Relaxed point defects in Ag2HgGeTe2S2 (C2)

Each is one defect in a periodic cell, named by the atoms that it adds and removes. Nearby atoms may have rearranged, and its site needn't be the most stable one. Unless it was free, the lattice is the bulk crystal's, which may come from another functional.

One interstitial Ag atom (Ag13Ge6Hg6S12Te12, charge +1), loosely relaxed in r2SCAN+rVV10:
49
Lattice="4.1327 -8.8929 5.4029 4.1327 8.8929 5.4029 -5.0205 0 10.7058" pbc="T T T"
S 0.508 -1.492 1.859
Ag 1.566 -2.674 3.735
Ag 1.875 3.312 3.755
Te -0.23 1.074 4.568
Hg 4.108 -0.44 5.373
Hg 4.12 5.465 5.423
Te 1.862 -1.762 6.313
Te 1.817 4.201 6.332
Ag 4.235 -6.764 7.34
S 4.71 -4.326 7.287
S -1.943 -1.596 7.263
Ag -0.055 0.086 7.261
S 4.621 1.419 7.264
Ge 2.936 -3.284 8.146
Ge 2.889 2.571 8.077
Ge 2.831 8.376 8.14
S 1.183 -4.445 8.917
S 1.099 1.52 8.904
Ag -0.829 3.178 8.993
Ag -0.797 -2.832 9.108
Ag 5.938 0.322 9.083
Te -2.788 1.232 9.791
Te 3.947 -1.64 9.904
Te 3.981 4.098 9.903
Hg 1.678 -6.321 10.743
Hg 1.682 -0.315 10.801
Hg 1.697 5.375 10.815
Te -0.626 -1.656 11.608
Te -0.618 4.098 11.624
Te 5.905 1.144 11.763
Ag 3.968 -2.691 12.435
Ag -2.642 0.262 12.372
S 2.122 -4.443 12.631
Ag 4.058 3.257 12.554
S 2.204 1.503 12.718
Ge 0.377 -3.281 13.39
Ge 0.434 8.441 13.415
Ge 0.391 2.564 13.482
S -1.512 -4.308 14.074
S -1.407 1.445 14.21
S 5.232 -1.667 14.322
Ag 3.304 0.004 14.369
Hg -1.203 -6.507 15.268
Te 1.361 -1.8 15.301
Te 1.383 4.141 15.317
Te 3.587 1.107 16.947
Ag 1.65 2.912 17.845
Ag 1.734 -2.831 17.904
S 2.767 -1.465 19.665

One interstitial Ag atom (Ag13Ge6Hg6S12Te12, charge -1), relaxed in r2SCAN+rVV10:
49
Lattice="4.1327 -8.8929 5.4029 4.1327 8.8929 5.4029 -5.0205 0 10.7058" pbc="T T T"
S 0.591 -1.322 1.988
Ag 1.803 -2.818 3.566
Ag 0.974 3.128 3.823
Te -0.591 1.115 4.728
Hg 3.944 -0.307 5.209
Te 1.788 -1.818 6.203
Te 1.925 4.307 6.221
S 4.602 -4.442 7.218
S -2.089 -1.625 7.196
S 4.636 1.504 7.218
Ag -0.089 -0.019 7.288
Ge 2.847 -3.305 8.023
Ge 2.865 2.607 7.986
Ge 2.797 8.545 8.102
S 1.042 -4.359 8.844
S 1.129 1.497 8.832
Ag -0.706 3.284 8.824
Ag 5.884 0.242 8.958
Ag -0.925 -2.691 9.136
Te -2.627 1.211 9.599
Te 3.857 4.292 9.74
Te 3.98 -1.759 9.774
Hg 1.317 -6.234 10.685
Hg 1.878 -0.321 10.896
Hg 1.499 5.311 10.85
Te -0.531 -1.562 11.617
Te 6.116 1.222 11.576
Te -0.571 3.688 11.624
Ag -2.557 0.398 12.187
Ag 4.363 3.371 12.251
Ag 4.01 -2.715 12.4
S 2.745 1.458 12.494
S 2.094 -4.37 12.57
Ge 0.314 8.472 13.333
Ge 0.378 -3.23 13.437
Ge 0.65 1.839 13.556
S -1.322 -4.458 14.197
S 5.24 -1.598 14.236
S -2.066 1.4 14.343
Ag 3.329 0.059 14.45
Ag -1.344 3.849 14.454
Te 1.39 4.103 15.196
Te 1.296 -1.709 15.366
Hg -0.696 -6.419 16.117
Hg -0.648 5.82 16.329
Te 3.309 1.188 17.019
Ag 1.834 -3.122 17.778
Ag 1.472 3.323 17.83
S 2.696 -1.534 19.549

One interstitial Ag atom (Ag13Ge6Hg6S12Te12, atomic moments summing to 0.7 μB), relaxed in r2SCAN+rVV10:
49
Lattice="4.1327 -8.8929 5.4029 4.1327 8.8929 5.4029 -5.0205 0 10.7058" pbc="T T T"
S 0.472 -1.493 1.926
Ag 1.635 -2.682 3.732
Ag 1.792 3.283 3.715
Te -0.186 1.102 4.57
Hg 4.096 -0.444 5.386
Te 1.841 -1.755 6.326
Te 1.851 4.246 6.284
Ag 4.138 -6.768 7.205
S 4.616 1.444 7.229
S 4.677 -4.342 7.262
S -1.924 -1.613 7.261
Ag -0.062 0.116 7.255
Ge 2.906 2.613 8.042
Ge 2.93 -3.276 8.15
Ge 2.776 8.336 8.253
S 1.177 -4.44 8.916
S 1.101 1.586 8.866
Ag -0.885 3.199 8.978
Ag -0.799 -2.823 9.139
Ag 5.881 0.275 9.057
Te -2.737 1.204 9.809
Te 3.949 -1.64 9.923
Te 4.046 4.06 9.912
Hg 1.704 -0.225 10.733
Hg 1.72 -6.311 10.751
Hg 1.748 5.285 10.86
Te -0.591 -1.541 11.568
Te -0.614 4.075 11.634
Te 5.841 0.988 11.873
Ag -2.713 0.278 12.412
Ag 3.995 -2.677 12.484
S 2.124 -4.387 12.612
Ag 4.122 3.18 12.562
S 2.198 1.499 12.744
Ge 0.381 -3.183 13.339
Ge 0.476 8.451 13.428
Ge 0.375 2.551 13.5
S -1.445 -4.223 14.03
S -1.433 1.45 14.229
S 5.208 -1.759 14.441
Ag 3.31 -0.021 14.389
Hg -1.309 -6.668 15.069
Te 1.356 -1.793 15.329
Te 1.377 4.14 15.322
Hg -0.86 5.537 16.133
Te 3.634 1.119 16.958
Ag 1.686 2.945 17.848
Ag 1.725 -2.869 17.929
S 2.788 -1.464 19.646
